Relaxed structures from a DFT study of Mg on Ga's site at the Ga core of the Lomer edge dislocation in GaAs (F-43m)

They can include metastable forms and reference structures, such as a clean host or a free molecule. Learned potentials proposed many of the starting structures, and made any amorphous part.

The defect in the dipole's cell (As280Ga279Mg, charge -1), relaxed in r2SCAN:
560
Lattice="19.9079 -20.1493 -2.0116 19.9108 20.1493 1.9971 0 0 16.0337" pbc="T T T"
Ga 19.949 -18.004 -0.007
As 22.041 -16.566 -0.008
As 18.072 -16.513 -0.008
Ga 24.428 -12.283 -0.009
Ga 20.437 -12.249 -0.008
Ga 16.544 -12.14 -0.006
Ga 12.631 -11.978 -0.005
As 26.504 -10.877 -0.01
As 18.53 -10.754 -0.007
As 22.451 -10.814 -0.009
As 10.614 -10.675 -0.004
As 14.637 -10.678 -0.006
Ga 8.643 -6.667 -0.003
Ga 12.614 -6.663 -0.005
Ga 16.5 -6.551 -0.006
Ga 20.36 -6.473 -0.009
Ga 24.369 -6.464 -0.01
Ga 28.463 -6.375 -0.011
Ga 32.581 -6.378 -0.012
As 10.626 -5.356 -0.004
As 6.732 -5.222 -0.003
As 14.509 -5.207 -0.005
As 18.362 -5.033 -0.008
As 22.314 -5.026 -0.009
As 26.353 -4.974 -0.011
As 34.695 -4.975 -0.013
As 30.524 -4.853 -0.012
Ga 9.38 -1.257 -0.004
Ga 11.805 -1.187 -0.004
Ga 5.561 -0.816 -0.002
Mg 15.469 -0.842 -0.008
Ga 1.544 -0.742 -0.001
Ga 19.648 -0.722 -0.008
Ga 23.718 -0.695 -0.009
Ga 37.325 -0.699 -0.014
Ga 27.813 -0.621 -0.011
Ga 33.233 -0.621 -0.012
As 19.556 -19.406 1.997
Ga 18.29 -15.096 1.996
Ga 22.255 -15.142 1.996
As 20.326 -13.674 1.996
As 24.342 -13.737 1.995
As 16.475 -13.519 1.998
Ga 18.529 -9.357 1.997
Ga 22.452 -9.367 1.994
Ga 26.494 -9.388 1.995
Ga 30.522 -9.4 1.994
Ga 10.619 -9.33 1.998
Ga 14.628 -9.33 1.998
As 8.611 -8.013 2
As 12.625 -8.015 1.996
As 16.578 -7.93 1.996
As 20.473 -7.903 1.995
As 24.46 -7.926 1.994
As 28.509 -7.873 1.994
Ga 10.644 -4.013 1.994
Ga 6.851 -3.866 2.005
Ga 14.426 -3.857 2.023
Ga 18.168 -3.65 2.033
Ga 22.119 -3.589 1.993
Ga 26.214 -3.517 1.993
Ga 34.831 -3.52 1.991
Ga 30.521 -3.359 1.992
As 8.797 -2.519 2.008
As 12.469 -2.492 1.985
As 16.171 -2.257 2.031
As 5.129 -2.212 2.002
As 20.045 -2.152 1.989
As 24.056 -2.118 1.994
As 36.994 -2.118 1.99
As 28.22 -2.024 1.993
As 32.828 -2.024 1.991
Ga 8.177 1.919 2.005
Ga 12.969 1.964 2.011
Ga 4.052 2.099 2.003
Ga 17.19 2.072 1.959
Ga 21.181 2.142 1.989
Ga 25.124 2.204 1.994
Ga 35.922 2.205 1.99
Ga 28.791 2.678 1.993
Ga 32.259 2.682 1.992
As 10.572 3.151 2.021
As 6.232 3.471 2.002
As 14.98 3.458 1.999
As 19.09 3.586 2.003
As 23.062 3.633 1.996
As 26.768 3.929 1.994
As 34.281 3.932 1.992
As 30.524 4.276 1.993
Ga 8.592 7.728 2.002
Ga 12.628 7.716 2
Ga 16.71 7.86 1.996
Ga 20.703 7.898 1.996
Ga 24.598 8.008 1.995
Ga 28.51 8.17 1.994
As 10.614 9.247 2.001
As 14.629 9.264 1.999
As 18.688 9.336 1.998
As 22.611 9.396 1.995
As 26.504 9.472 1.994
Ga 24.651 13.587 1.995
Ga 16.767 13.68 1.998
Ga 20.779 13.675 1.997
As 18.827 15.122 1.997
As 22.792 15.113 1.996
Ga 19.951 -18.004 4.001
As 22.044 -16.567 3.999
As 18.073 -16.514 4
Ga 20.438 -12.25 4
Ga 24.429 -12.283 4
Ga 16.544 -12.141 4.002
Ga 12.63 -11.978 4.003
As 26.505 -10.876 4
As 18.531 -10.756 4.001
As 22.452 -10.815 3.999
As 10.614 -10.674 4.002
As 14.637 -10.679 4.001
Ga 8.643 -6.667 4.002
Ga 12.595 -6.686 4.01
Ga 16.499 -6.567 4.006
Ga 20.377 -6.493 4.01
Ga 24.372 -6.465 3.998
Ga 28.464 -6.375 3.997
Ga 32.581 -6.377 3.996
As 10.625 -5.354 3.999
As 6.73 -5.225 4.008
As 14.496 -5.242 4.012
As 18.376 -5.067 4.019
As 22.317 -5.028 3.997
As 26.354 -4.974 3.997
As 34.695 -4.975 3.996
As 30.524 -4.853 3.997
Ga 9.414 -1.233 4.003
Ga 11.851 -1.23 3.995
Ga 15.709 -0.874 3.995
Ga 5.562 -0.819 4.007
Ga 1.545 -0.742 4.007
Ga 19.683 -0.748 3.992
Ga 23.719 -0.699 3.997
Ga 37.325 -0.699 3.994
Ga 27.813 -0.621 3.997
Ga 33.232 -0.622 3.996
As 7.755 0.531 4.007
As 13.496 0.536 3.982
As 3.681 0.694 4.008
As 17.552 0.69 3.993
As 21.581 0.742 3.997
As 25.618 0.815 3.999
As 35.43 0.817 3.994
As 29.282 1.34 3.997
As 31.77 1.344 3.996
Ga 10.592 4.659 4.018
Ga 6.398 4.912 4.008
Ga 14.832 4.903 3.993
Ga 18.886 5.009 4
Ga 22.849 5.052 3.999
Ga 26.678 5.303 3.998
Ga 34.372 5.306 3.996
Ga 30.525 5.577 3.997
As 8.566 6.233 4.012
As 12.648 6.215 4.006
As 16.794 6.413 4.003
As 20.814 6.479 4.003
As 24.664 6.629 3.999
As 28.514 6.835 3.997
As 32.534 6.836 3.996
Ga 14.642 10.754 4.002
Ga 18.69 10.781 4.001
Ga 22.615 10.79 3.999
Ga 26.52 10.819 3.998
As 16.679 12.22 4.003
As 24.567 12.218 3.999
As 12.63 12.275 4.004
As 20.673 12.251 4.001
Ga 22.99 16.527 4
Ga 19.017 16.554 4.002
As 21.098 18.001 4.001
As 19.557 -19.406 6.005
Ga 18.291 -15.097 6.004
Ga 22.258 -15.143 6.004
As 20.328 -13.676 6.003
As 24.347 -13.74 6.002
As 16.476 -13.521 6.005
Ga 18.529 -9.365 6.007
Ga 22.457 -9.374 6.006
Ga 26.493 -9.386 6.002
Ga 30.523 -9.399 6.001
Ga 10.612 -9.338 6.011
Ga 14.626 -9.337 6.008
As 8.611 -8.012 6.008
As 12.619 -8.027 6.012
As 16.577 -7.94 6.008
As 20.477 -7.914 6.011
As 24.46 -7.926 6.002
As 28.509 -7.872 6.002
Ga 10.625 -4.025 6.006
Ga 6.854 -3.859 6.009
Ga 14.391 -3.869 6.008
Ga 18.164 -3.635 6.007
Ga 22.123 -3.597 6.002
Ga 26.214 -3.518 6.002
Ga 34.831 -3.52 6
Ga 30.521 -3.36 6.001
As 8.799 -2.507 6.007
As 12.448 -2.509 6.004
As 5.127 -2.212 6.011
As 16.116 -2.223 6.022
As 20.047 -2.15 6.002
As 24.054 -2.118 6.003
As 36.994 -2.118 5.999
As 28.219 -2.023 6.002
As 32.827 -2.024 6
Ga 8.193 1.916 6.01
Ga 13.067 1.895 5.994
Ga 4.057 2.098 6.011
Ga 17.183 2.088 5.996
Ga 21.188 2.142 6.001
Ga 25.125 2.204 6.003
Ga 35.923 2.205 5.998
Ga 28.792 2.678 6.001
Ga 32.259 2.681 6
As 10.615 3.112 6.007
As 6.242 3.466 6.01
As 14.997 3.467 6.004
As 19.097 3.583 6.004
As 23.066 3.635 6.004
As 26.769 3.929 6.002
As 34.282 3.931 5.999
As 30.524 4.276 6.001
Ga 8.591 7.729 6.015
Ga 12.632 7.717 6.008
Ga 16.711 7.864 6.006
Ga 20.705 7.901 6.006
Ga 24.598 8.008 6.003
Ga 28.511 8.17 6.001
As 10.615 9.246 6.01
As 14.63 9.266 6.008
As 18.69 9.337 6.007
As 22.612 9.398 6.005
As 26.505 9.472 6.002
Ga 24.648 13.585 6.004
Ga 16.767 13.68 6.007
Ga 20.778 13.675 6.005
As 18.826 15.123 6.006
As 22.791 15.114 6.004
Ga 19.951 -18.004 8.009
As 22.044 -16.567 8.008
As 18.073 -16.514 8.009
Ga 20.439 -12.254 8.009
Ga 24.432 -12.288 8.006
Ga 16.544 -12.146 8.01
Ga 12.629 -11.982 8.012
As 26.505 -10.877 8.004
As 18.531 -10.761 8.01
As 22.456 -10.822 8.007
As 10.61 -10.682 8.013
As 14.636 -10.685 8.011
Ga 8.64 -6.671 8.014
Ga 12.598 -6.678 8.011
Ga 16.497 -6.568 8.011
Ga 20.369 -6.483 8.008
Ga 24.372 -6.467 8.007
Ga 28.464 -6.376 8.006
Ga 32.581 -6.377 8.005
As 10.62 -5.357 8.013
As 6.733 -5.221 8.014
As 14.503 -5.23 8.012
As 18.36 -5.048 8.009
As 22.316 -5.028 8.008
As 26.353 -4.974 8.006
As 34.695 -4.975 8.005
As 30.523 -4.853 8.005
Ga 9.409 -1.235 8.013
Ga 11.844 -1.239 8.013
Ga 5.563 -0.818 8.015
Ga 15.685 -0.832 8.01
Ga 1.546 -0.742 8.016
Ga 19.687 -0.747 8.009
Ga 23.721 -0.7 8.008
Ga 37.325 -0.698 8.003
Ga 27.813 -0.621 8.006
Ga 33.232 -0.621 8.004
As 7.757 0.533 8.014
As 13.49 0.53 8.011
As 3.681 0.694 8.016
As 17.555 0.694 8.009
As 21.582 0.743 8.008
As 25.619 0.815 8.008
As 35.43 0.817 8.002
As 29.282 1.34 8.006
As 31.77 1.345 8.005
Ga 10.614 4.631 8.013
Ga 6.404 4.91 8.014
Ga 14.833 4.903 8.011
Ga 18.884 5.003 8.009
Ga 22.849 5.052 8.009
Ga 26.678 5.303 8.006
Ga 34.372 5.305 8.004
Ga 30.524 5.576 8.005
As 8.579 6.219 8.013
As 12.651 6.212 8.012
As 16.795 6.411 8.011
As 20.812 6.476 8.009
As 24.665 6.63 8.007
As 28.514 6.834 8.005
As 32.534 6.835 8.003
Ga 14.642 10.756 8.012
Ga 18.69 10.783 8.01
Ga 22.616 10.791 8.009
Ga 26.52 10.82 8.006
As 16.679 12.221 8.011
As 24.567 12.218 8.009
As 12.63 12.276 8.012
As 20.674 12.251 8.009
Ga 22.989 16.527 8.009
Ga 19.016 16.554 8.01
As 21.098 18.001 8.009
As 19.556 -19.406 10.014
Ga 18.29 -15.097 10.014
Ga 22.256 -15.143 10.013
As 20.326 -13.676 10.014
As 24.343 -13.738 10.012
As 16.475 -13.521 10.016
Ga 18.53 -9.365 10.013
Ga 22.458 -9.375 10.008
Ga 26.496 -9.39 10.01
Ga 30.522 -9.4 10.009
Ga 10.612 -9.338 10.015
Ga 14.626 -9.337 10.013
As 8.61 -8.012 10.02
As 12.619 -8.027 10.011
As 16.577 -7.94 10.013
As 20.478 -7.915 10.006
As 24.461 -7.928 10.011
As 28.51 -7.873 10.01
Ga 10.625 -4.025 10.02
Ga 6.854 -3.859 10.018
Ga 14.392 -3.869 10.017
Ga 18.164 -3.635 10.011
Ga 22.123 -3.597 10.013
Ga 26.214 -3.519 10.011
Ga 34.831 -3.52 10.009
Ga 30.521 -3.36 10.01
As 8.799 -2.507 10.018
As 12.448 -2.509 10.022
As 5.127 -2.212 10.019
As 16.117 -2.223 9.997
As 20.047 -2.15 10.015
As 24.054 -2.118 10.013
As 36.994 -2.118 10.007
As 28.219 -2.023 10.011
As 32.827 -2.024 10.009
Ga 8.193 1.916 10.019
Ga 13.068 1.895 10.028
Ga 4.057 2.099 10.02
Ga 17.184 2.088 10.022
Ga 21.189 2.142 10.015
Ga 25.126 2.204 10.013
Ga 35.923 2.205 10.007
Ga 28.792 2.679 10.01
Ga 32.259 2.682 10.009
As 10.615 3.112 10.018
As 6.242 3.467 10.018
As 14.998 3.467 10.018
As 19.097 3.583 10.015
As 23.066 3.636 10.013
As 26.769 3.93 10.011
As 34.282 3.932 10.008
As 30.524 4.276 10.01
Ga 8.592 7.729 10.012
Ga 12.632 7.717 10.016
Ga 16.711 7.864 10.015
Ga 20.704 7.9 10.012
Ga 24.598 8.009 10.012
Ga 28.507 8.165 10.011
As 10.615 9.246 10.015
As 14.63 9.266 10.015
As 18.689 9.337 10.014
As 22.611 9.397 10.011
As 26.505 9.473 10.011
Ga 24.65 13.589 10.012
Ga 16.767 13.68 10.016
Ga 20.778 13.675 10.014
As 18.826 15.123 10.014
As 22.791 15.114 10.013
Ga 19.949 -18.004 12.018
As 22.041 -16.567 12.017
As 18.072 -16.514 12.018
Ga 20.438 -12.25 12.017
Ga 24.428 -12.284 12.016
Ga 16.544 -12.141 12.019
Ga 12.63 -11.978 12.021
As 26.505 -10.878 12.014
As 18.53 -10.756 12.019
As 22.452 -10.815 12.016
As 10.614 -10.675 12.023
As 14.637 -10.679 12.02
Ga 8.643 -6.667 12.025
Ga 12.595 -6.686 12.013
Ga 16.499 -6.567 12.016
Ga 20.378 -6.494 12.006
Ga 24.373 -6.466 12.015
Ga 28.464 -6.376 12.014
Ga 32.581 -6.378 12.013
As 10.625 -5.354 12.027
As 6.729 -5.225 12.019
As 14.496 -5.241 12.012
As 18.377 -5.068 11.999
As 22.317 -5.028 12.018
As 26.354 -4.974 12.015
As 34.695 -4.975 12.013
As 30.524 -4.853 12.014
Ga 9.414 -1.232 12.022
Ga 11.851 -1.23 12.031
Ga 15.71 -0.874 12.024
Ga 5.562 -0.819 12.023
Ga 1.545 -0.742 12.024
Ga 19.684 -0.748 12.026
Ga 23.72 -0.698 12.018
Ga 37.325 -0.698 12.011
Ga 27.813 -0.621 12.015
Ga 33.232 -0.621 12.013
As 7.755 0.531 12.022
As 13.496 0.536 12.04
As 3.681 0.694 12.025
As 17.553 0.69 12.025
As 21.581 0.742 12.019
As 25.618 0.815 12.017
As 35.43 0.817 12.011
As 29.282 1.34 12.014
As 31.77 1.345 12.013
Ga 10.592 4.658 12.007
Ga 6.398 4.912 12.021
Ga 14.832 4.902 12.029
Ga 18.886 5.009 12.019
Ga 22.849 5.052 12.018
Ga 26.678 5.303 12.016
Ga 34.371 5.305 12.013
Ga 30.524 5.576 12.015
As 8.566 6.233 12.014
As 12.648 6.215 12.018
As 16.794 6.413 12.018
As 20.814 6.479 12.015
As 24.664 6.63 12.016
As 28.514 6.834 12.016
As 32.534 6.835 12.014
Ga 14.642 10.753 12.021
Ga 18.69 10.781 12.019
Ga 22.614 10.789 12.016
Ga 26.52 10.82 12.016
As 16.679 12.22 12.02
As 24.566 12.217 12.014
As 12.63 12.275 12.02
As 20.673 12.25 12.018
Ga 22.989 16.527 12.017
Ga 19.016 16.554 12.019
As 21.098 18.002 12.017
As 19.555 -19.406 14.022
Ga 18.289 -15.096 14.022
Ga 22.254 -15.142 14.021
As 20.326 -13.674 14.022
As 24.341 -13.736 14.02
As 16.475 -13.519 14.024
Ga 18.529 -9.357 14.022
Ga 22.452 -9.368 14.021
Ga 26.494 -9.388 14.019
Ga 30.522 -9.4 14.018
Ga 10.619 -9.33 14.027
Ga 14.628 -9.33 14.024
As 8.611 -8.013 14.027
As 12.625 -8.015 14.027
As 16.578 -7.93 14.026
As 20.473 -7.903 14.022
As 24.46 -7.926 14.02
As 28.509 -7.873 14.019
Ga 10.645 -4.012 14.032
Ga 6.852 -3.865 14.022
Ga 14.426 -3.856 14.001
Ga 18.168 -3.651 13.985
Ga 22.12 -3.59 14.022
Ga 26.214 -3.517 14.019
Ga 34.831 -3.52 14.017
Ga 30.521 -3.359 14.018
As 8.797 -2.519 14.017
As 12.469 -2.491 14.041
As 16.173 -2.257 13.988
As 5.129 -2.212 14.028
As 20.045 -2.152 14.029
As 24.056 -2.118 14.021
As 36.994 -2.118 14.016
As 28.22 -2.024 14.019
As 32.828 -2.024 14.017
Ga 8.178 1.919 14.024
Ga 12.969 1.963 14.012
Ga 4.052 2.099 14.029
Ga 21.182 2.142 14.027
Ga 25.124 2.204 14.022
Ga 35.922 2.205 14.015
Ga 28.791 2.678 14.019
Ga 32.259 2.682 14.018
As 10.572 3.15 14.004
As 6.232 3.47 14.027
As 14.981 3.458 14.023
As 19.09 3.586 14.015
As 23.062 3.633 14.022
As 26.767 3.929 14.02
As 34.281 3.932 14.017
As 30.524 4.276 14.019
Ga 8.592 7.728 14.025
Ga 12.629 7.716 14.024
Ga 16.71 7.86 14.025
Ga 20.703 7.898 14.022
Ga 24.598 8.008 14.02
Ga 28.51 8.17 14.02
As 10.614 9.247 14.025
As 14.629 9.264 14.024
As 18.688 9.336 14.023
As 22.611 9.396 14.021
As 26.504 9.472 14.02
Ga 24.648 13.585 14.018
Ga 16.767 13.68 14.024
Ga 20.778 13.675 14.022
As 18.826 15.122 14.022
As 22.791 15.114 14.021
Ga 17.19 2.072 14.059
As 7.752 0.534 16.031
As 3.678 0.694 16.033
As 13.323 0.679 16.028
As 17.527 0.656 16.026
As 21.578 0.732 16.025
As 25.62 0.814 16.025
As 35.43 0.817 16.02
As 29.282 1.34 16.023
As 31.771 1.344 16.022
Ga 10.597 4.65 16.029
Ga 6.397 4.913 16.031
Ga 14.824 4.895 16.028
Ga 18.882 4.999 16.026
Ga 22.847 5.051 16.025
Ga 26.677 5.303 16.024
Ga 34.371 5.306 16.021
Ga 30.524 5.577 16.023
As 8.568 6.228 16.03
As 12.645 6.214 16.029
As 16.79 6.406 16.027
As 20.81 6.474 16.026
As 24.663 6.629 16.024
As 28.514 6.834 16.024
As 32.534 6.836 16.022
Ga 14.641 10.753 16.028
Ga 18.69 10.781 16.027
Ga 22.615 10.79 16.025
Ga 26.52 10.819 16.024
As 16.679 12.219 16.028
As 24.567 12.218 16.024
As 12.63 12.275 16.029
As 20.673 12.25 16.026
Ga 22.99 16.527 16.026
Ga 19.017 16.554 16.027
As 21.098 18.001 16.026
